Relaxed surfaces of Ge (C2/m)

Miller indices refer to the conventional cell with roughly a = 13.0 Å, b = 4.0 Å, c = 40.8 Å, beta = 95.2°. A slab's termination, or an adsorbate's site, needn't be the most stable one. Unless it was free, the lattice is the bulk crystal's, which may come from another functional.

A (401) slab (Ge184), relaxed in r2SCAN+rVV10 with the first 90 atoms held:
184
Lattice="4.0018 0 0 2.0009 82.5231 0 0 0 26.0418" pbc="T T F"
Ge 2.001 0.054 11.034
Ge 4.002 3.531 11.044
Ge 4.002 25.649 10.986
Ge 2.001 29.132 11.001
Ge 4.002 32.615 11.011
Ge 2.001 36.096 11.02
Ge 4.002 39.576 11.03
Ge 2.001 43.056 11.039
Ge 4.002 46.536 11.049
Ge 2.001 65.185 11.011
Ge 4.002 68.673 10.995
Ge 2.001 72.146 11.006
Ge 4.002 75.622 11.015
Ge 2.001 79.099 11.025
Ge 2.001 7.008 11.053
Ge 4.002 10.484 11.063
Ge 2.001 13.956 11.078
Ge 2.001 22.014 11.126
Ge 2.001 50.018 11.058
Ge 4.002 53.503 11.067
Ge 2.001 56.994 11.1
Ge 4.002 17.54 11.252
Ge 2.001 62.776 11.589
Ge 4.002 23.322 11.741
Ge 4.002 58.302 11.715
Ge 4.002 1.217 11.817
Ge 2.001 4.694 11.826
Ge 4.002 8.17 11.835
Ge 2.001 11.644 11.846
Ge 4.002 15.131 11.831
Ge 2.001 26.813 11.774
Ge 4.002 30.298 11.783
Ge 2.001 33.78 11.793
Ge 4.002 37.26 11.802
Ge 2.001 40.74 11.812
Ge 4.002 44.22 11.821
Ge 2.001 47.701 11.83
Ge 4.002 51.184 11.84
Ge 4.002 66.36 11.763
Ge 2.001 69.833 11.778
Ge 4.002 73.308 11.788
Ge 2.001 76.785 11.798
Ge 4.002 80.262 11.807
Ge 2.001 54.667 11.856
Ge 2.001 18.082 12.691
Ge 2.001 20.421 13.351
Ge 4.002 1.242 14.239
Ge 2.001 4.723 14.249
Ge 4.002 23.371 14.211
Ge 2.001 26.859 14.195
Ge 4.002 30.333 14.206
Ge 2.001 33.809 14.216
Ge 4.002 37.286 14.225
Ge 2.001 40.764 14.235
Ge 4.002 44.241 14.244
Ge 4.002 66.359 14.186
Ge 2.001 69.842 14.201
Ge 4.002 73.325 14.211
Ge 2.001 76.806 14.221
Ge 4.002 80.286 14.23
Ge 4.002 8.205 14.258
Ge 2.001 11.689 14.267
Ge 4.002 15.181 14.3
Ge 2.001 47.718 14.254
Ge 4.002 51.193 14.263
Ge 2.001 54.666 14.279
Ge 2.001 62.724 14.327
Ge 4.002 58.25 14.453
Ge 4.002 20.962 14.79
Ge 2.001 16.489 14.915
Ge 4.002 64.032 14.942
Ge 2.001 2.407 15.022
Ge 4.002 5.888 15.031
Ge 2.001 9.371 15.041
Ge 2.001 24.547 14.964
Ge 4.002 28.019 14.979
Ge 2.001 31.495 14.989
Ge 4.002 34.972 14.998
Ge 2.001 38.449 15.007
Ge 4.002 41.927 15.017
Ge 2.001 45.404 15.026
Ge 4.002 48.88 15.036
Ge 2.001 52.353 15.047
Ge 4.002 55.841 15.031
Ge 2.001 67.523 14.975
Ge 4.002 71.008 14.984
Ge 2.001 74.49 14.993
Ge 4.002 77.97 15.003
Ge 2.001 81.45 15.012
Ge 4.002 12.854 15.056
Ge 2.001 67.422 7.296
Ge 2.001 74.425 7.338
Ge 2.001 9.519 7.379
Ge 2.001 31.125 7.351
Ge 2.001 38.2 7.361
Ge 2.001 45.234 7.381
Ge 2.001 52.262 7.404
Ge 2.001 81.441 7.352
Ge 4.002 20.256 7.658
Ge 4.002 6.039 7.838
Ge 2.001 16.746 8.115
Ge 2.001 23.665 8.118
Ge 2.001 59.489 8.144
Ge 4.002 27.451 8.199
Ge 2.001 2.283 8.279
Ge 4.002 12.913 8.307
Ge 4.002 34.528 8.313
Ge 4.002 41.578 8.315
Ge 4.002 48.607 8.324
Ge 4.002 70.777 8.267
Ge 4.002 77.789 8.288
Ge 4.002 55.628 8.354
Ge 4.002 3.662 8.541
Ge 2.001 7.278 8.542
Ge 4.002 25.027 8.531
Ge 2.001 28.851 8.525
Ge 4.002 32.097 8.498
Ge 2.001 35.943 8.542
Ge 4.002 39.155 8.521
Ge 2.001 42.985 8.547
Ge 4.002 46.185 8.543
Ge 2.001 65.219 8.491
Ge 4.002 68.356 8.483
Ge 2.001 72.182 8.503
Ge 4.002 75.363 8.515
Ge 2.001 79.191 8.512
Ge 4.002 82.376 8.535
Ge 4.002 10.455 8.577
Ge 2.001 14.286 8.583
Ge 2.001 50.012 8.553
Ge 4.002 53.201 8.567
Ge 2.001 57.007 8.587
Ge 4.002 63.813 8.57
Ge 4.002 18.008 8.79
Ge 2.001 21.242 8.775
Ge 4.002 59.767 9.667
Ge 4.002 62.079 10.374
Ge 2.001 58.947 15.668
Ge 2.001 61.259 16.375
Ge 2.001 17.26 17.266
Ge 4.002 20.495 17.252
Ge 2.001 2.559 17.5
Ge 4.002 6.405 17.544
Ge 2.001 9.652 17.516
Ge 4.002 13.476 17.511
Ge 2.001 24.217 17.459
Ge 4.002 28.047 17.465
Ge 2.001 31.225 17.499
Ge 4.002 34.841 17.501
Ge 2.001 38.65 17.507
Ge 4.002 41.835 17.529
Ge 2.001 45.663 17.527
Ge 4.002 48.844 17.539
Ge 2.001 57.213 17.471
Ge 4.002 64.019 17.455
Ge 2.001 67.824 17.475
Ge 4.002 71.014 17.488
Ge 2.001 74.841 17.498
Ge 4.002 78.04 17.495
Ge 2.001 81.871 17.521
Ge 2.001 52.67 17.559
Ge 4.002 55.807 17.551
Ge 4.002 3.974 17.728
Ge 4.002 25.59 17.735
Ge 2.001 65.397 17.688
Ge 2.001 72.419 17.718
Ge 2.001 79.447 17.727
Ge 4.002 11.051 17.843
Ge 2.001 36.22 17.763
Ge 2.001 43.237 17.754
Ge 2.001 50.249 17.775
Ge 2.001 14.837 17.924
Ge 2.001 21.757 17.927
Ge 4.002 61.537 17.898
Ge 4.002 32.464 18.204
Ge 4.002 18.247 18.384
Ge 4.002 68.764 18.638
Ge 2.001 0.303 18.681
Ge 2.001 7.378 18.691
Ge 2.001 28.984 18.663
Ge 4.002 39.585 18.689
Ge 4.002 46.6 18.704
Ge 4.002 53.604 18.746
Ge 4.002 75.791 18.661

A (113) slab (Ge138), relaxed in r2SCAN+rVV10 with the first 52 atoms held:
138
Lattice="6.7964 0 0 0.0614 42.5636 0 0 0 24.6966" pbc="T T F"
Ge 4.992 3.338 10.366
Ge 1.553 13.684 10.439
Ge 2.912 29.32 10.423
Ge 6.03 17.765 10.62
Ge 0.592 33.401 10.604
Ge 3.888 1.184 10.677
Ge 1.577 5.285 10.854
Ge 4.931 15.613 10.932
Ge 6.283 31.243 10.915
Ge 2.605 19.748 11.094
Ge 3.975 35.36 11.089
Ge 0.473 3.13 11.165
Ge 4.958 7.229 11.343
Ge 1.515 17.581 11.413
Ge 2.872 33.207 11.399
Ge 5.859 21.771 11.517
Ge 0.559 37.298 11.579
Ge 3.855 5.075 11.654
Ge 1.544 9.179 11.83
Ge 4.923 19.512 11.914
Ge 6.252 35.141 11.89
Ge 3.761 25.251 11.956
Ge 0.441 7.024 12.141
Ge 3.942 39.25 12.066
Ge 4.925 11.12 12.32
Ge 6.114 26.604 12.296
Ge 1.649 21.611 12.401
Ge 2.838 37.096 12.376
Ge 3.822 8.966 12.631
Ge 0.526 41.192 12.555
Ge 4.002 22.965 12.741
Ge 1.512 13.074 12.806
Ge 2.841 28.704 12.782
Ge 6.219 39.037 12.866
Ge 3.847 0.577 13.043
Ge 0.408 10.918 13.118
Ge 1.905 26.445 13.179
Ge 4.891 15.009 13.298
Ge 6.248 30.635 13.284
Ge 2.805 40.987 13.354
Ge 0.432 2.522 13.532
Ge 3.788 12.856 13.608
Ge 5.158 28.468 13.603
Ge 6.125 0.367 13.842
Ge 1.48 16.972 13.782
Ge 2.833 32.603 13.765
Ge 3.814 4.468 14.02
Ge 0.375 14.815 14.093
Ge 1.734 30.451 14.076
Ge 2.71 2.314 14.33
Ge 4.851 18.896 14.274
Ge 6.21 34.532 14.257
Ge 2.401 3.954 6.935
Ge 5.595 1.147 7.077
Ge 6.676 30.222 7.139
Ge 5.437 14.523 7.209
Ge 1.697 31.888 7.495
Ge 1.747 36.303 7.46
Ge 0.523 16.156 7.571
Ge 0.534 20.679 7.592
Ge 4.309 31.767 7.645
Ge 3.103 16.056 7.7
Ge 0.891 2.204 7.8
Ge 2.491 8.043 7.756
Ge 4.753 3.489 7.865
Ge 5.191 34.044 7.957
Ge 3.989 18.331 8.058
Ge 5.933 5.621 8.191
Ge 6.44 18.389 8.198
Ge 0.816 34.097 8.202
Ge 1.563 5.78 8.421
Ge 1.698 40.179 8.533
Ge 0.539 25.427 8.584
Ge 3.905 36.012 8.677
Ge 2.546 12.056 8.796
Ge 3.005 20.468 8.75
Ge 4.683 7.673 8.874
Ge 5.228 38.079 8.897
Ge 5.362 21.623 9.016
Ge 6.029 9.737 9.123
Ge 5.311 24.03 9.13
Ge 0.829 37.925 9.145
Ge 5.207 42.216 9.227
Ge 1.65 9.768 9.383
Ge 3.065 25.125 9.508
Ge 4.07 27.366 9.537
Ge 0.613 29.581 9.518
Ge 6.024 13.861 9.61
Ge 3.938 40.045 9.59
Ge 1.596 1.311 9.946
Ge 4.75 11.708 9.891
Ge 6.477 27.33 9.954
Ge 4.022 31.476 10.109
Ge 2.641 15.832 10.155
Ge 0.611 41.694 10.17
Ge 0.356 6.522 14.527
Ge 5.122 32.384 14.541
Ge 3.741 16.739 14.587
Ge 1.286 20.886 14.743
Ge 6.106 4.341 14.751
Ge 3.013 36.508 14.805
Ge 3.825 8.171 15.107
Ge 1.739 34.355 15.087
Ge 0.353 18.635 15.178
Ge 3.693 20.85 15.159
Ge 4.698 23.091 15.189
Ge 6.113 38.448 15.314
Ge 2.557 6 15.469
Ge 0.138 10.291 15.552
Ge 2.453 24.186 15.566
Ge 1.734 38.479 15.574
Ge 2.402 26.593 15.68
Ge 2.535 10.137 15.799
Ge 3.08 40.543 15.823
Ge 4.758 27.748 15.946
Ge 5.218 36.16 15.9
Ge 3.858 12.204 16.019
Ge 0.428 22.789 16.112
Ge 6.066 8.037 16.163
Ge 6.2 42.436 16.276
Ge 1.769 0.031 16.506
Ge 0.151 14.119 16.495
Ge 1.323 29.827 16.499
Ge 3.774 29.885 16.639
Ge 2.572 14.172 16.74
Ge 2.949 2.164 16.832
Ge 0.014 3.448 16.896
Ge 5.272 40.173 16.94
Ge 4.66 32.16 16.996
Ge 3.454 16.449 17.052
Ge 0.433 27.537 17.105
Ge 0.444 32.06 17.126
Ge 6.016 11.913 17.237
Ge 6.066 16.327 17.202
Ge 2.327 33.693 17.488
Ge 2.107 4.505 17.619
Ge 1.087 17.994 17.558
Ge 5.3 1.698 17.762

A (51-2) slab (Ge230), relaxed in r2SCAN+rVV10:
230
Lattice="11.9281 0 0 -3.1662 40.6794 0 0 0 24.6448" pbc="T T F"
Ge 10.88 1.93 6.796
Ge -1.746 34.126 6.929
Ge 5.259 2.136 6.956
Ge 6.41 6.79 7.142
Ge 1.29 25.227 7.105
Ge 7.424 31.154 7.114
Ge 4.599 34.344 7.149
Ge 7.983 26.872 7.191
Ge 5.771 39.197 7.183
Ge 1.317 8.338 7.273
Ge 0.851 12.634 7.258
Ge 10.056 15.92 7.309
Ge 3.717 15.815 7.376
Ge 8.862 29.213 7.517
Ge 2.228 10.659 7.642
Ge 3.601 0.446 7.884
Ge -1.069 22.127 8.027
Ge 2.93 32.643 8.048
Ge 1.135 0.83 8.089
Ge 3.924 3.791 8.099
Ge 10.443 3.968 8.11
Ge 8.269 14.223 8.114
Ge 1.341 18.894 8.21
Ge 0.483 33.029 8.177
Ge 3.279 36.055 8.242
Ge -2.201 36.19 8.214
Ge 9.039 0.871 8.329
Ge 6.178 23.699 8.338
Ge 0.758 27.338 8.311
Ge 8.629 5.746 8.435
Ge 5.813 14.517 8.372
Ge 3.56 24.173 8.431
Ge 5.975 27.567 8.366
Ge 6.092 8.856 8.485
Ge -0.65 9.059 8.482
Ge 8.336 33.11 8.452
Ge 7.926 38 8.507
Ge 1.81 14.568 8.596
Ge -0.932 29.18 8.718
Ge 3.849 38.4 8.736
Ge 4.485 6.105 8.756
Ge 4.369 10.628 8.845
Ge 8.851 17.467 8.774
Ge -0.65 24.584 8.752
Ge 6.901 2.129 8.948
Ge 3.448 17.745 8.877
Ge 6.145 29.934 8.898
Ge -0.497 11.419 9
Ge 1.018 21.194 8.995
Ge 6.25 34.369 9.104
Ge 9.142 25.892 9.223
Ge 2.372 7.358 9.336
Ge -0.281 15.793 9.318
Ge 2.132 2.734 9.38
Ge 1.675 39.562 9.435
Ge 1.473 34.956 9.458
Ge 4.277 26.275 9.553
Ge 9.623 7.679 9.662
Ge 9.36 12.584 9.707
Ge 6.898 16.324 9.721
Ge 4.095 31.108 9.66
Ge -2.951 39.893 9.738
Ge -0.351 31.367 9.832
Ge 0.13 4.007 9.991
Ge 4.98 12.794 9.973
Ge 7.264 22.152 10.044
Ge 7.573 4.239 10.101
Ge -0.557 36.19 10.072
Ge 9.781 21.44 10.232
Ge 2.39 22.836 10.195
Ge 2.308 27.599 10.174
Ge 6.889 36.493 10.183
Ge 7.678 9.03 10.301
Ge 0.297 18.014 10.341
Ge 9.59 28.007 10.416
Ge 10.186 0.497 10.45
Ge 2.981 9.407 10.544
Ge 9.914 18.958 10.542
Ge -2.392 32.597 10.524
Ge 5.575 0.917 10.649
Ge 2.942 13.999 10.673
Ge 5.126 17.703 10.668
Ge 7.655 24.591 10.727
Ge 4.915 33.138 10.778
Ge 5.625 5.525 10.855
Ge 10.254 14.519 10.899
Ge 0.42 24.168 10.91
Ge 7.5 29.254 10.944
Ge 4.925 37.774 10.898
Ge 0.994 6.065 10.959
Ge 0.872 10.643 11.044
Ge 0.316 38.243 11.045
Ge 3.568 2.192 11.348
Ge 2.888 29.699 11.27
Ge 8.228 11.161 11.38
Ge 2.921 34.432 11.43
Ge 5.67 25.844 11.521
Ge 10.869 2.545 11.582
Ge 10.92 7.25 11.7
Ge 8.285 15.782 11.662
Ge -1.741 34.698 11.65
Ge 3.565 16.116 11.798
Ge 0.966 26.349 11.8
Ge -1.654 39.469 11.751
Ge 6.285 7.676 11.851
Ge 0.905 30.937 11.906
Ge 6.211 12.346 12.038
Ge 5.643 39.864 11.97
Ge 8.868 3.782 12.135
Ge 6.155 21.36 12.122
Ge 8.171 31.32 12.087
Ge 1.582 12.688 12.204
Ge 3.784 22.237 12.151
Ge -1.102 22.755 12.207
Ge 8.207 36.014 12.199
Ge 4.272 4.279 12.446
Ge 1.653 17.538 12.438
Ge -1.031 27.605 12.44
Ge 8.695 18.056 12.493
Ge 6.324 18.933 12.522
Ge 3.611 36.511 12.51
Ge 4.308 8.973 12.558
Ge 6.268 27.947 12.607
Ge 6.836 0.429 12.675
Ge -0.354 9.356 12.739
Ge -0.415 13.944 12.845
Ge 8.914 24.177 12.846
Ge 6.194 32.617 12.793
Ge 2.205 0.824 12.894
Ge 1.559 33.043 12.945
Ge 2.292 5.595 12.995
Ge 4.194 24.511 12.983
Ge 6.809 14.449 13.124
Ge 1.61 37.748 13.062
Ge 9.558 5.862 13.215
Ge 4.251 29.132 13.265
Ge 8.911 38.101 13.297
Ge 9.591 10.594 13.374
Ge 0.235 2.05 13.6
Ge -0.321 29.65 13.601
Ge 7.554 2.519 13.746
Ge 4.979 11.039 13.701
Ge 0.131 16.125 13.735
Ge 2.225 25.774 13.746
Ge -0.443 34.228 13.685
Ge 6.854 34.768 13.79
Ge 7.564 7.155 13.866
Ge 4.824 15.702 13.917
Ge 7.353 22.59 13.976
Ge 9.537 26.294 13.972
Ge 6.904 39.376 13.996
Ge 2.943 7.696 14.121
Ge 2.565 21.335 14.103
Ge 9.498 30.886 14.101
Ge 2.889 12.286 14.229
Ge 2.293 39.796 14.195
Ge 0.254 22.279 14.304
Ge 4.801 31.263 14.344
Ge 10.089 17.457 14.449
Ge 2.698 18.853 14.413
Ge 5.59 3.8 14.461
Ge 10.171 12.694 14.471
Ge 4.906 36.054 14.544
Ge 1.108 4.103 14.573
Ge 5.215 18.141 14.601
Ge 7.499 27.499 14.672
Ge 0.42 36.286 14.654
Ge 0.902 8.926 14.813
Ge 3.502 0.4 14.907
Ge 5.581 23.969 14.924
Ge 3.119 27.709 14.938
Ge 8.384 9.185 14.985
Ge 2.856 32.614 14.982
Ge 8.202 14.018 15.091
Ge 10.804 0.731 15.21
Ge 11.006 5.337 15.187
Ge 0.832 24.5 15.327
Ge -1.821 32.935 15.308
Ge -1.581 37.559 15.264
Ge 3.337 14.401 15.422
Ge 6.229 5.924 15.541
Ge -0.467 19.099 15.65
Ge 1.048 28.874 15.645
Ge 6.334 10.359 15.747
Ge 5.578 38.164 15.696
Ge 9.031 22.548 15.768
Ge 8.11 29.665 15.8
Ge 8.63 1.893 15.909
Ge 1.483 11.113 15.927
Ge 1.201 15.71 15.892
Ge 3.628 22.826 15.87
Ge 7.994 34.188 15.889
Ge -1.259 25.725 16.049
Ge 4.553 2.293 16.138
Ge 4.143 7.183 16.193
Ge 8.919 16.12 16.214
Ge 1.201 31.234 16.163
Ge 6.387 31.437 16.16
Ge 3.85 34.547 16.209
Ge 6.504 12.726 16.279
Ge -0.207 12.955 16.334
Ge 6.301 16.594 16.307
Ge 6.666 25.776 16.273
Ge 3.44 39.422 16.316
Ge 2.752 4.103 16.431
Ge 9.2 4.238 16.403
Ge -0.79 21.399 16.434
Ge 0.068 7.264 16.468
Ge 4.21 26.07 16.531
Ge 2.036 36.325 16.535
Ge 8.555 36.502 16.546
Ge 9.549 7.65 16.597
Ge 1.62 18.166 16.617
Ge -0.584 39.464 16.555
Ge -3.05 39.847 16.761
Ge -1.677 29.634 17.003
Ge 3.617 11.08 17.127
Ge 2.423 24.373 17.336
Ge 8.762 24.478 17.269
Ge -0.3 27.659 17.387
Ge -0.767 31.955 17.372
Ge 6.708 1.096 17.461
Ge 7.88 5.949 17.496
Ge 5.055 9.139 17.531
Ge 4.496 13.421 17.454
Ge -0.739 15.067 17.54
Ge 6.069 33.503 17.503
Ge 2.297 6.167 17.715
Ge 7.22 38.157 17.689
Ge 1.599 38.363 17.849

A (201) slab (Ge92), relaxed in r2SCAN+rVV10 with the first 35 atoms held:
92
Lattice="4.0018 0 0 2.0009 41.9356 0 0 0 26.8888" pbc="T T F"
Ge 2.001 33.008 11.146
Ge 2.001 23.716 11.185
Ge 4.002 36.475 11.421
Ge 4.002 27.178 11.465
Ge 2.001 30.642 11.74
Ge 2.001 39.941 11.696
Ge 2.001 1.472 11.971
Ge 4.002 34.108 12.015
Ge 4.002 4.938 12.246
Ge 2.001 37.575 12.29
Ge 2.001 8.403 12.521
Ge 4.002 41.041 12.565
Ge 4.002 2.572 12.84
Ge 4.002 11.864 12.801
Ge 2.001 6.037 13.114
Ge 2.001 15.425 13.248
Ge 4.002 9.5 13.39
Ge 4.002 19.895 13.464
Ge 2.001 12.979 13.641
Ge 2.001 23.53 13.601
Ge 4.002 27.002 13.882
Ge 2.001 21.152 14.177
Ge 2.001 30.474 14.158
Ge 4.002 33.944 14.433
Ge 4.002 24.631 14.476
Ge 4.002 15.855 14.724
Ge 2.001 37.413 14.708
Ge 2.001 28.105 14.751
Ge 4.002 31.576 15.026
Ge 4.002 40.882 14.983
Ge 4.002 2.416 15.258
Ge 2.001 35.045 15.301
Ge 2.001 5.887 15.533
Ge 4.002 18.137 15.56
Ge 4.002 38.514 15.576
Ge 4.002 24.876 6.779
Ge 4.002 31.923 7.386
Ge 2.001 21.234 7.859
Ge 4.002 22.636 7.902
Ge 4.002 38.92 7.929
Ge 2.001 25.789 7.955
Ge 2.001 28.212 8.013
Ge 4.002 16.032 8.062
Ge 4.002 29.592 8.381
Ge 2.001 3.968 8.477
Ge 2.001 32.783 8.601
Ge 2.001 35.21 8.611
Ge 4.002 36.601 8.94
Ge 2.001 17.2 9.043
Ge 4.002 0.267 9.149
Ge 2.001 10.947 9.117
Ge 2.001 39.773 9.167
Ge 2.001 1.651 9.478
Ge 4.002 4.805 9.727
Ge 4.002 7.237 9.687
Ge 2.001 19.543 9.711
Ge 2.001 8.607 10.018
Ge 4.002 14.264 9.952
Ge 4.002 11.834 10.281
Ge 4.002 22.557 10.402
Ge 2.001 26.116 10.489
Ge 2.001 15.454 10.802
Ge 4.002 29.542 10.851
Ge 4.002 20.158 11.013
Ge 4.002 9.212 15.866
Ge 2.001 12.701 16.005
Ge 2.001 41.93 15.978
Ge 2.001 3.529 16.123
Ge 4.002 6.82 16.603
Ge 2.001 10.367 16.654
Ge 2.001 20.962 16.677
Ge 4.002 13.926 16.763
Ge 2.001 18.469 17.031
Ge 4.002 22.325 17.011
Ge 4.002 24.761 16.995
Ge 2.001 27.952 17.242
Ge 4.002 29.338 17.579
Ge 4.002 31.771 17.555
Ge 2.001 34.953 17.807
Ge 4.002 38.682 18.047
Ge 2.001 25.618 18.221
Ge 4.002 36.23 18.393
Ge 4.002 0.538 18.514
Ge 2.001 40.032 18.498
Ge 2.001 3.74 18.56
Ge 4.002 12.303 18.847
Ge 2.001 32.619 18.792
Ge 4.002 5.168 18.884
Ge 2.001 10.816 19.082
Ge 4.002 7.568 19.224
Ge 2.001 1.453 19.701
Ge 2.001 8.576 20.284

A (100) slab (Ge92), relaxed in r2SCAN+rVV10 with the first 37 atoms held:
92
Lattice="4.0018 0 0 0 40.8354 0 0 0 27.105" pbc="T T F"
Ge 2.001 8.305 11.155
Ge 0 16.615 11.161
Ge 0 4.833 11.418
Ge 2.001 13.002 11.586
Ge 2.001 1.363 11.681
Ge 0 9.529 11.843
Ge 0 38.728 11.945
Ge 2.001 6.056 12.106
Ge 2.001 35.258 12.208
Ge 0 2.585 12.37
Ge 0 31.787 12.472
Ge 2.001 39.95 12.633
Ge 2.001 28.314 12.735
Ge 0 36.48 12.897
Ge 0 24.841 12.992
Ge 2.001 33.01 13.16
Ge 2.001 21.228 13.418
Ge 0 29.538 13.423
Ge 2.001 26.063 13.688
Ge 0 16.778 13.894
Ge 0 22.58 13.928
Ge 2.001 13.191 14.001
Ge 0 9.728 14.258
Ge 2.001 6.262 14.521
Ge 0 14.422 14.659
Ge 0 2.795 14.784
Ge 2.001 10.946 14.948
Ge 2.001 40.163 15.047
Ge 0 7.482 15.209
Ge 2.001 17.431 15.286
Ge 0 36.696 15.31
Ge 2.001 4.016 15.472
Ge 2.001 33.228 15.573
Ge 0 0.549 15.736
Ge 2.001 19.814 15.76
Ge 0 29.762 15.836
Ge 2.001 37.917 15.999
Ge 2.001 10.359 7.293
Ge 2.001 23.197 7.279
Ge 2.001 17.639 7.603
Ge 2.001 3.434 7.833
Ge 0 21.869 7.936
Ge 0 13.802 8.029
Ge 2.001 15.187 8.194
Ge 0 11.388 8.371
Ge 2.001 37.345 8.357
Ge 0 6.827 8.526
Ge 2.001 8.232 8.631
Ge 0 4.435 8.95
Ge 2.001 30.446 8.853
Ge 0 18.008 9.1
Ge 0 40.734 9.065
Ge 2.001 1.301 9.16
Ge 0 38.337 9.476
Ge 0 33.815 9.578
Ge 2.001 35.216 9.681
Ge 0 20.296 9.852
Ge 2.001 23.381 9.855
Ge 0 26.974 9.965
Ge 0 31.426 9.996
Ge 2.001 28.339 10.201
Ge 0 24.647 10.533
Ge 2.001 15.249 10.718
Ge 0 11.79 10.837
Ge 2.001 21.138 10.979
Ge 2.001 26.297 16.127
Ge 0 34.432 16.347
Ge 0 22.806 16.384
Ge 2.001 30.99 16.562
Ge 0 27.519 16.882
Ge 0 20.444 17.108
Ge 2.001 24.048 17.138
Ge 0 14.464 17.187
Ge 2.001 15.855 17.177
Ge 2.001 11.406 17.429
Ge 0 7.62 17.709
Ge 2.001 9.023 17.834
Ge 2.001 4.504 17.947
Ge 0 0.755 18.223
Ge 2.001 2.126 18.406
Ge 2.001 38.004 18.515
Ge 0 12.397 18.56
Ge 0 34.934 18.802
Ge 0 5.504 19.058
Ge 2.001 31.133 19.055
Ge 0 39.291 19.052
Ge 0 32.544 19.166
Ge 0 28.073 19.323
Ge 0 25.641 19.546
Ge 2.001 24.227 19.628
Ge 2.001 35.937 19.91
Ge 2.001 29.048 20.453

A (11-4) slab (Ge138), relaxed in r2SCAN+rVV10 with the first 53 atoms held:
138
Lattice="6.7964 0 0 1.5123 43.0666 0 0 0 24.7412" pbc="T T F"
Ge 3.934 2.236 10.568
Ge 0.56 5.402 10.573
Ge 3.946 14.936 10.569
Ge 2.177 22.92 10.561
Ge 5.426 32.595 10.562
Ge 2.052 35.757 10.565
Ge 0.743 18.233 10.675
Ge 6.211 1.592 11.087
Ge 2.807 11.128 11.087
Ge 6.228 14.317 11.098
Ge 4.284 28.787 11.078
Ge 7.702 31.943 11.077
Ge 4.301 41.489 11.082
Ge 1.663 7.319 11.602
Ge 5.088 10.5 11.611
Ge 3.113 24.973 11.583
Ge 6.556 28.126 11.589
Ge 3.155 37.676 11.595
Ge 6.579 40.848 11.601
Ge 3.097 19.12 11.752
Ge 0.518 3.509 12.116
Ge 3.943 6.684 12.124
Ge 7.318 16.25 12.128
Ge 5.431 24.296 12.103
Ge 2.01 33.862 12.107
Ge 5.434 37.037 12.115
Ge 2.855 21.426 12.479
Ge 2.797 2.87 12.636
Ge 6.193 12.421 12.642
Ge 2.839 15.573 12.648
Ge 7.661 30.047 12.62
Ge 4.289 33.227 12.629
Ge 7.682 42.765 12.63
Ge 6.521 26.229 13.133
Ge 3.145 29.418 13.144
Ge 6.537 38.954 13.144
Ge 3.164 42.124 13.149
Ge 5.046 8.604 13.154
Ge 1.669 11.759 13.153
Ge 5.209 22.313 13.556
Ge 3.901 4.789 13.666
Ge 0.526 7.952 13.669
Ge 3.775 17.627 13.67
Ge 2.006 25.61 13.662
Ge 5.393 35.144 13.658
Ge 2.019 38.311 13.663
Ge 2.755 0.976 14.179
Ge 6.178 4.142 14.183
Ge 2.768 13.676 14.18
Ge 0.999 21.66 14.172
Ge 4.248 31.334 14.173
Ge 7.67 34.497 14.176
Ge 6.362 16.973 14.286
Ge 3.537 11.63 7.322
Ge 5.108 29.409 7.332
Ge 5.036 42.024 7.325
Ge 6.479 3.245 7.4
Ge 7.976 33.623 7.396
Ge 6.612 15.871 7.581
Ge 1.198 7.233 7.732
Ge 2.702 37.622 7.736
Ge 3.113 8.951 7.81
Ge 4.793 26.818 7.785
Ge 4.615 39.339 7.802
Ge 2.981 25.128 7.88
Ge 1.617 4.773 8.401
Ge 5.717 11.869 8.382
Ge 1.811 17.264 8.369
Ge 6.974 25.593 8.392
Ge 7.29 29.608 8.392
Ge 3.116 35.152 8.393
Ge 7.222 42.298 8.368
Ge 5.415 7.857 8.482
Ge 1.324 19.686 8.451
Ge 6.915 38.251 8.475
Ge 4.154 4.037 8.841
Ge 3.685 20.526 8.833
Ge 5.651 34.409 8.838
Ge 0.409 1.189 8.859
Ge 7.218 13.783 8.903
Ge 4.308 16.696 8.886
Ge 4.169 22.958 8.865
Ge 1.928 31.583 8.859
Ge 2.755 0.28 9.431
Ge 2.787 12.966 9.426
Ge 4.251 30.655 9.431
Ge 6.306 9.831 9.576
Ge 1.029 27.543 9.568
Ge 7.806 40.238 9.556
Ge 6.476 23.682 9.921
Ge 5.041 5.989 10.049
Ge 1.821 9.154 10.017
Ge 3.31 26.816 10.004
Ge 6.54 36.368 10.037
Ge 3.31 39.516 10.009
Ge 4.989 18.812 10.092
Ge 5.065 0.371 14.708
Ge 1.519 9.924 14.742
Ge 5.062 13.067 14.705
Ge 2.987 27.584 14.733
Ge 6.567 30.757 14.693
Ge 3.009 40.284 14.735
Ge 3.815 9.196 15.2
Ge 5.304 26.919 15.161
Ge 5.311 39.567 15.189
Ge 0.56 6.094 15.32
Ge 1.954 23.802 15.306
Ge 2.051 36.455 15.313
Ge 2.412 20.015 15.4
Ge 1.906 17.626 15.464
Ge 4.837 20.702 15.794
Ge 4.327 23.137 15.831
Ge 5.955 2.329 15.909
Ge 2.903 5.178 15.895
Ge 5.879 15.065 15.854
Ge 7.451 32.704 15.906
Ge 4.399 35.551 15.885
Ge 4.697 11.191 16.279
Ge 1.565 14.212 16.321
Ge 6.203 28.888 16.256
Ge 3.192 31.965 16.346
Ge 6.202 41.555 16.268
Ge 1.695 1.59 16.351
Ge 4.396 7.135 16.386
Ge 5.919 24.898 16.372
Ge 5.896 37.508 16.379
Ge 6.985 10.085 16.939
Ge 1.704 27.792 16.936
Ge 1.707 40.468 16.942
Ge 2.104 11.791 17.023
Ge 3.256 16.015 17.023
Ge 3.629 29.512 17.019
Ge 3.621 42.186 17.009
Ge 5.125 33.496 17.341
Ge 3.63 3.12 17.352
Ge 6.584 7.412 17.428
Ge 8.083 37.781 17.42
Ge 1.294 25.12 17.454
